Relaxed structures from a DFT study of one Sn atom on free-standing monolayer 1T-TiS2 with one S vacancy in the upper face

They can include metastable forms and reference structures, such as a clean host or a free molecule. Learned potentials proposed many of the starting structures, and made any amorphous part.

A slab (S31SnTi16), relaxed in r2SCAN+rVV10:
48
Lattice="13.645 0 0 -6.8225 11.8169 0 0 0 17" pbc="T T F"
S -0.002 1.997 6.621
S 3.54 2.061 6.633
S 10.102 2.06 6.631
S -1.743 4.951 6.724
S 1.741 4.952 6.724
S 6.823 7.728 6.672
S -0.004 7.893 6.743
S -5.153 10.818 6.691
S 1.696 10.843 6.744
S 5.152 10.821 6.692
S 6.822 1.99 6.781
S 5.15 4.922 6.786
S 8.495 4.92 6.786
S -3.42 7.855 6.758
S 3.419 7.853 6.756
S -1.699 10.845 6.752
Ti 1.864 1.068 7.801
Ti 11.773 1.069 7.805
Ti 6.819 9.577 7.916
Ti -0.006 4.008 8.002
Ti 0 9.848 8.149
Ti -3.409 9.857 8.128
Ti 3.399 9.86 8.118
Ti 5.176 0.988 8.19
Ti 8.472 0.991 8.189
Ti 3.454 3.954 8.16
Ti 10.187 3.958 8.162
Ti 5.055 6.83 8.226
Ti 8.587 6.828 8.227
Ti -1.701 6.922 8.162
Ti 1.691 6.919 8.154
Ti 6.824 3.949 8.269
S 3.268 0.04 9.475
S 10.369 0.037 9.475
S -1.648 2.869 9.492
S 1.647 2.868 9.489
S -0.003 5.874 9.53
S 5.183 8.926 9.5
S 8.454 8.926 9.504
S 5.084 2.943 9.613
S 8.554 2.941 9.616
S -3.384 5.909 9.609
S 3.374 5.912 9.6
S 6.819 5.908 9.63
S -1.731 8.886 9.564
S 1.723 8.888 9.559
S -0.006 11.804 9.606
Sn 0.003 1.021 10.379

A slab (S31SnTi16, net moment 1 μB), relaxed in r2SCAN+rVV10:
48
Lattice="13.645 0 0 -6.8225 11.8169 0 0 0 17" pbc="T T F"
S 10.049 2.076 6.604
S 0.051 1.981 6.652
S 3.535 2.045 6.708
S 6.819 7.733 6.708
S 5.132 10.782 6.652
S 6.794 2.001 6.83
S -1.722 4.93 6.786
S 5.14 4.91 6.841
S 8.487 4.932 6.83
S 1.75 4.953 6.781
S 3.408 7.825 6.78
S -3.424 7.859 6.797
S -0.006 7.882 6.783
S 1.692 10.843 6.786
S -5.153 10.853 6.772
S -1.695 10.853 6.797
Ti 11.797 1.067 7.678
Ti 1.905 1.123 7.936
Ti 6.802 9.605 7.936
Ti 0.034 3.996 8.101
Ti 3.379 9.789 8.1
Ti 8.491 1.022 8.179
Ti 10.183 3.952 8.179
Ti -1.71 6.92 8.187
Ti 1.682 6.906 8.226
Ti -0.025 9.838 8.187
Ti -3.436 9.862 8.16
Ti 5.186 0.976 8.271
Ti 3.44 4.005 8.261
Ti 6.797 3.954 8.315
Ti 5.074 6.835 8.261
Ti 8.57 6.838 8.27
S 3.305 0.038 9.54
S 10.364 0.03 9.465
S 11.978 2.825 9.466
S 1.638 2.859 9.542
S 8.442 8.935 9.539
S 5.165 8.969 9.542
S 8.557 2.938 9.638
S -3.401 5.895 9.639
S -0.018 5.875 9.591
S -1.734 8.879 9.601
S 1.726 8.895 9.591
S 0.017 11.815 9.639
S 5.098 2.952 9.681
S 3.364 5.936 9.678
S 6.815 5.926 9.681
Sn 12.782 0.497 10.396

A slab (S31SnTi16, net moment 1.2 μB), relaxed in r2SCAN+rVV10:
48
Lattice="13.645 0 0 -6.8225 11.8169 0 0 0 17" pbc="T T F"
S 3.533 2.044 6.638
S 6.818 7.735 6.639
S -5.101 10.822 6.617
S -0.048 1.953 6.69
S 10.086 2.054 6.661
S -1.751 4.941 6.75
S 1.706 4.93 6.749
S -3.419 7.846 6.725
S -0.008 7.883 6.738
S 3.406 7.874 6.749
S -1.682 10.855 6.725
S 1.668 10.862 6.75
S 5.109 10.882 6.693
S 6.815 2.011 6.784
S 5.107 4.929 6.793
S 8.487 4.909 6.784
Ti 1.829 1.081 7.801
Ti 6.803 9.688 7.804
Ti 11.68 1.136 7.915
Ti -3.371 9.823 8.032
Ti -0.018 3.957 8.111
Ti 1.662 6.919 8.128
Ti 3.389 9.855 8.11
Ti 5.13 1.019 8.168
Ti 8.42 0.98 8.217
Ti 3.418 3.99 8.202
Ti 10.184 4.035 8.215
Ti -1.717 6.9 8.16
Ti 5.076 6.86 8.203
Ti 8.507 6.861 8.169
Ti -0.011 9.853 8.159
Ti 6.818 3.941 8.267
S 3.284 0.008 9.501
S 10.298 0.04 9.499
S 1.646 2.828 9.465
S 11.938 2.879 9.5
S -1.755 8.891 9.54
S 5.196 8.977 9.466
S 8.457 8.97 9.503
S 5.067 2.946 9.617
S 8.504 2.968 9.63
S -3.412 5.944 9.612
S -0.009 5.894 9.555
S 3.385 5.923 9.598
S 6.805 5.955 9.617
S 1.713 8.879 9.555
S -0.032 11.801 9.61
Sn -5.962 11.328 10.383

A slab (S31SnTi16, net moment 1.2 μB), relaxed in r2SCAN+rVV10:
48
Lattice="13.645 0 0 -6.8225 11.8169 0 0 0 17" pbc="T T F"
S -0.072 1.969 6.638
S 3.576 2.061 6.606
S -5.148 10.766 6.642
S 10.09 2.031 6.687
S 6.806 7.725 6.696
S 6.834 1.987 6.816
S -1.771 4.939 6.761
S 1.705 4.914 6.778
S 5.137 4.924 6.821
S 8.484 4.9 6.825
S -3.425 7.815 6.766
S 3.409 7.845 6.786
S -0.018 7.867 6.772
S -1.709 10.83 6.775
S 1.675 10.842 6.779
S 5.132 10.841 6.757
Ti 1.818 1.052 7.671
Ti 11.713 1.109 7.919
Ti 6.816 9.596 7.928
Ti -0.068 3.983 8.085
Ti -3.411 9.776 8.101
Ti 3.403 9.852 8.135
Ti 5.13 1.005 8.177
Ti 3.441 3.941 8.177
Ti 10.183 3.993 8.239
Ti 8.547 6.822 8.248
Ti -1.719 6.896 8.218
Ti 1.673 6.911 8.163
Ti -0.007 9.832 8.172
Ti 8.439 0.969 8.252
Ti 6.833 3.939 8.3
Ti 5.054 6.828 8.266
S 3.257 0.021 9.461
S 10.314 0.028 9.525
S 1.638 2.812 9.453
S 11.98 2.849 9.526
S 5.175 8.925 9.527
S 8.451 8.959 9.536
S 5.061 2.928 9.627
S -0.012 5.863 9.575
S 3.37 5.886 9.62
S -1.756 8.881 9.584
S 1.703 8.867 9.582
S -0.042 11.8 9.624
S 8.518 2.942 9.67
S -3.397 5.922 9.668
S 6.805 5.916 9.67
Sn 0.848 0.486 10.394

A slab (S31SnTi16, net moment 1 μB), relaxed in r2SCAN+rVV10:
48
Lattice="13.645 0 0 -6.8225 11.8169 0 0 0 17" pbc="T T F"
Sn 12.019 0.941 6.242
S 3.554 2.042 7.705
S 6.831 7.719 7.705
S 6.845 1.977 7.823
S 10.144 2.021 7.781
S 5.136 4.913 7.828
S 8.533 4.902 7.822
S -3.393 7.854 7.799
S 0.005 7.875 7.812
S -1.675 10.829 7.799
S -5.161 10.859 7.843
S -1.69 4.92 7.854
S 1.69 4.934 7.857
S 3.395 7.887 7.858
S 1.717 10.821 7.855
S -0.064 1.902 8.037
S 5.143 10.922 8.036
Ti 2.053 1.099 9.034
Ti 6.897 9.491 9.034
Ti -1.708 6.942 9.216
Ti 1.7 6.896 9.235
Ti -3.399 9.841 9.179
Ti -0.043 9.826 9.217
Ti 8.419 0.93 9.313
Ti 5.245 0.991 9.253
Ti 6.848 3.925 9.295
Ti 3.467 4.017 9.273
Ti -0.001 4.072 9.322
Ti 10.226 4.061 9.312
Ti 5.077 6.807 9.274
Ti 8.587 6.781 9.252
Ti 3.296 9.781 9.323
Ti 11.581 1.19 9.365
S 3.381 0.013 10.586
S 1.689 2.854 10.567
S -1.742 8.883 10.64
S 5.196 8.928 10.568
S 8.502 8.883 10.585
S 5.123 2.95 10.668
S 8.522 2.958 10.668
S 3.383 5.925 10.704
S 6.829 5.906 10.668
S -3.389 5.973 10.718
S -0.012 5.952 10.696
S 1.661 8.851 10.697
S -0.045 11.766 10.719
S -1.717 3.003 10.756
S 3.363 11.803 10.758

A slab (S31SnTi16, net moment 2 μB), relaxed in r2SCAN+rVV10:
48
Lattice="13.645 0 0 -6.8225 11.8169 0 0 0 17" pbc="T T F"
Sn -5.003 8.94 6.242
S 3.555 2.056 7.739
S 6.824 7.721 7.693
S 10.095 2.053 7.765
S 5.132 4.925 7.849
S -0.001 1.904 7.923
S 6.821 1.993 7.862
S -1.696 4.948 7.891
S 1.702 4.941 7.863
S 8.519 4.921 7.87
S -3.379 7.876 7.885
S -0.003 7.88 7.888
S 3.399 7.888 7.876
S -5.191 10.848 7.945
S -1.71 10.815 7.906
S 1.687 10.828 7.886
S 5.175 10.861 7.964
Ti 1.989 1.231 9.071
Ti 11.638 1.158 9.082
Ti 6.766 9.488 9.125
Ti 5.215 0.999 9.317
Ti 8.421 0.989 9.317
Ti -0.004 3.901 9.253
Ti 6.816 3.932 9.339
Ti 3.451 4.033 9.27
Ti 10.181 4.028 9.322
Ti 4.98 6.791 9.322
Ti 1.698 6.913 9.257
Ti 0.04 9.843 9.321
Ti 3.401 9.878 9.298
Ti -1.576 6.823 9.363
Ti 8.571 6.781 9.367
Ti -3.315 9.876 9.4
S 1.72 2.914 10.645
S 11.936 2.888 10.65
S 8.457 8.895 10.643
S 10.277 0.048 10.661
S 3.313 0.06 10.65
S 5.112 2.964 10.708
S 8.513 2.966 10.724
S 0.031 5.862 10.726
S 6.799 5.913 10.697
S -1.713 8.858 10.742
S 1.721 8.866 10.716
S 5.145 8.862 10.671
S -3.372 5.933 10.757
S 3.359 5.911 10.751
S -0.008 11.793 10.758

A slab (S31SnTi16, net moment 2 μB), relaxed in r2SCAN+rVV10:
48
Lattice="13.645 0 0 -6.8225 11.8169 0 0 0 17" pbc="T T F"
S 10.008 2.065 6.833
S 6.791 7.64 6.835
S -0.111 2.104 6.889
S -0.035 7.859 6.93
S 3.396 7.859 6.947
S -5.057 10.672 6.893
S 1.679 10.83 6.946
S 5.188 10.875 6.935
S -1.8 4.939 6.963
S 1.658 4.908 7.035
S 8.397 4.851 7.029
S -3.447 7.792 6.965
S -1.744 10.802 7.036
S 6.701 1.952 7.142
S 5.041 4.831 7.144
S 3.245 1.876 7.704
Ti 11.639 1.186 8.059
Ti 6.845 9.491 8.063
Ti 3.472 9.887 8.302
Ti 8.435 0.93 8.411
Ti 10.121 4.003 8.449
Ti -0.169 4.066 8.379
Ti 5.022 6.844 8.412
Ti -1.715 6.891 8.382
Ti 1.659 7.008 8.38
Ti -3.385 9.641 8.383
Ti 0.073 9.754 8.383
Sn 1.041 0.606 8.52
Ti 8.525 6.766 8.453
Ti 5.268 0.7 8.566
Ti 6.799 3.926 8.56
Ti 3.238 4.216 8.562
S 10.328 0.032 9.684
S 11.898 2.861 9.723
S 5.188 8.933 9.685
S 8.424 8.877 9.725
S -0.061 5.987 9.803
S -1.671 8.773 9.807
S 1.771 8.903 9.81
S 8.516 2.918 9.871
S 6.783 5.92 9.873
S 10.225 5.905 9.866
S 3.377 6.099 9.937
S 0.146 11.697 9.939
Ti 3.135 1.813 10.052
S 5.095 2.946 10.096
S 1.495 3.357 10.164
S -3.171 11.437 10.167

A slab (S31SnTi16, net moment 2 μB), relaxed in r2SCAN+rVV10:
48
Lattice="13.645 0 0 -6.8225 11.8169 0 0 0 17" pbc="T T F"
S 3.601 2.116 6.835
S 10.038 2.118 6.833
S -0.001 1.886 6.935
S -1.717 4.948 6.946
S 1.715 4.947 6.947
S -0.001 7.918 6.93
S -4.948 10.86 6.893
S 4.945 10.861 6.889
S 6.82 2.119 7.029
S -3.404 7.926 7.036
S 3.401 7.927 7.034
S -1.649 10.905 6.965
S 1.645 10.906 6.963
S 5.159 5.036 7.143
S 8.482 5.038 7.142
S 6.821 8.069 7.703
Ti 2.025 1.143 8.063
Ti 11.615 1.145 8.059
Ti -0.004 3.866 8.302
Ti 8.416 1.051 8.449
Ti 3.407 4.046 8.412
Ti 10.235 4.047 8.411
Ti -1.588 6.877 8.383
Ti 1.583 6.876 8.38
Ti -3.22 9.928 8.383
Ti -0.003 9.857 8.382
Ti 3.216 9.93 8.378
Ti 5.226 1.051 8.453
Sn 6.818 10.613 8.52
Ti 6.822 3.965 8.559
Ti 4.79 6.904 8.561
Ti 8.85 6.905 8.566
S 3.347 0.083 9.725
S 10.294 0.083 9.723
S 1.681 2.857 9.685
S 11.959 2.856 9.684
S -0.002 5.832 9.81
S -1.611 8.877 9.807
S 1.607 8.876 9.803
S 6.821 0.009 9.866
S 5.088 2.983 9.872
S 8.553 2.983 9.871
S -3.234 5.842 9.938
S 3.229 5.843 9.936
S 6.819 5.931 10.096
Ti 6.82 8.196 10.053
S -4.668 8.844 10.167
S 4.662 8.844 10.163

A slab (S31SnTi16, net moment 2 μB), relaxed in r2SCAN+rVV10:
48
Lattice="13.645 0 0 -6.8225 11.8169 0 0 0 17" pbc="T T F"
Sn 1.592 0.925 6.244
S 10.061 2.027 7.699
S 6.786 7.701 7.7
S 3.468 2.002 7.782
S 6.771 1.959 7.821
S -1.721 4.916 7.847
S 5.082 4.885 7.822
S 8.48 4.899 7.826
S 3.364 7.839 7.793
S -0.036 7.857 7.803
S 1.646 10.809 7.789
S 5.13 10.841 7.832
S 1.658 4.904 7.851
S -3.426 7.869 7.856
S -1.748 10.802 7.853
S 0.031 1.884 8.04
S -5.177 10.906 8.038
Ti 11.561 1.078 9.025
Ti 6.713 9.475 9.026
Ti 8.377 0.965 9.242
Ti 5.027 6.768 9.243
Ti -1.736 6.879 9.238
Ti 1.665 6.938 9.205
Ti 0.012 9.806 9.217
Ti 3.364 9.828 9.167
Ti 5.208 0.904 9.317
Ti 6.783 3.902 9.295
Ti 10.157 3.995 9.27
Ti -0.039 4.067 9.315
Ti 3.389 4.059 9.314
Ti 8.536 6.787 9.276
Ti -3.323 9.759 9.323
Ti 2.034 1.176 9.369
S 11.917 2.838 10.565
S 1.706 8.869 10.636
S 5.11 8.869 10.578
S 8.411 8.909 10.564
S 3.409 11.814 10.582
S 5.08 2.936 10.652
S 8.487 2.932 10.668
S 1.675 2.984 10.75
S -0.025 5.938 10.694
S 6.782 5.888 10.663
S 10.222 5.91 10.703
S 3.353 5.962 10.708
S -1.699 8.836 10.699
S 0.013 11.748 10.718
S -3.403 11.781 10.756

A slab (S31SnTi16, net moment 2 μB), relaxed in r2SCAN+rVV10:
48
Lattice="13.645 0 0 -6.8225 11.8169 0 0 0 17" pbc="T T F"
Sn 6.821 11.809 6.238
S 3.549 2.042 7.781
S 10.092 2.042 7.776
S 6.821 7.704 7.776
S 6.821 1.982 7.882
S -1.705 4.928 7.879
S 1.7 4.927 7.884
S 5.135 4.902 7.883
S 8.509 4.905 7.882
S -3.4 7.864 7.883
S 0 7.869 7.851
S 3.397 7.866 7.883
S -1.697 10.815 7.884
S 1.695 10.815 7.879
S -0.003 1.899 7.965
S -5.176 10.856 7.968
S 5.168 10.855 7.965
Ti 2.038 1.172 9.147
Ti 11.602 1.171 9.143
Ti 6.819 9.448 9.142
Ti 5.228 0.976 9.339
Ti 8.42 0.974 9.332
Ti 3.466 4.028 9.336
Ti 10.183 4.026 9.333
Ti -0.005 4.073 9.33
Ti 5.06 6.789 9.333
Ti 8.583 6.788 9.338
Ti -1.703 6.887 9.257
Ti 1.693 6.892 9.25
Ti -3.285 9.764 9.331
Ti -0.001 9.833 9.258
Ti 3.285 9.772 9.328
Ti 6.828 3.928 9.364
S 3.36 0.002 10.656
S 10.277 0.004 10.658
S 1.687 2.901 10.658
S 5.118 2.948 10.737
S 8.522 2.949 10.739
S 11.947 2.902 10.659
S -0.003 5.921 10.725
S 6.821 5.897 10.737
S -1.696 8.846 10.732
S 1.686 8.844 10.725
S 5.147 8.891 10.656
S 8.492 8.89 10.654
S -3.373 5.925 10.762
S 3.367 5.925 10.757
S -0.003 11.762 10.762
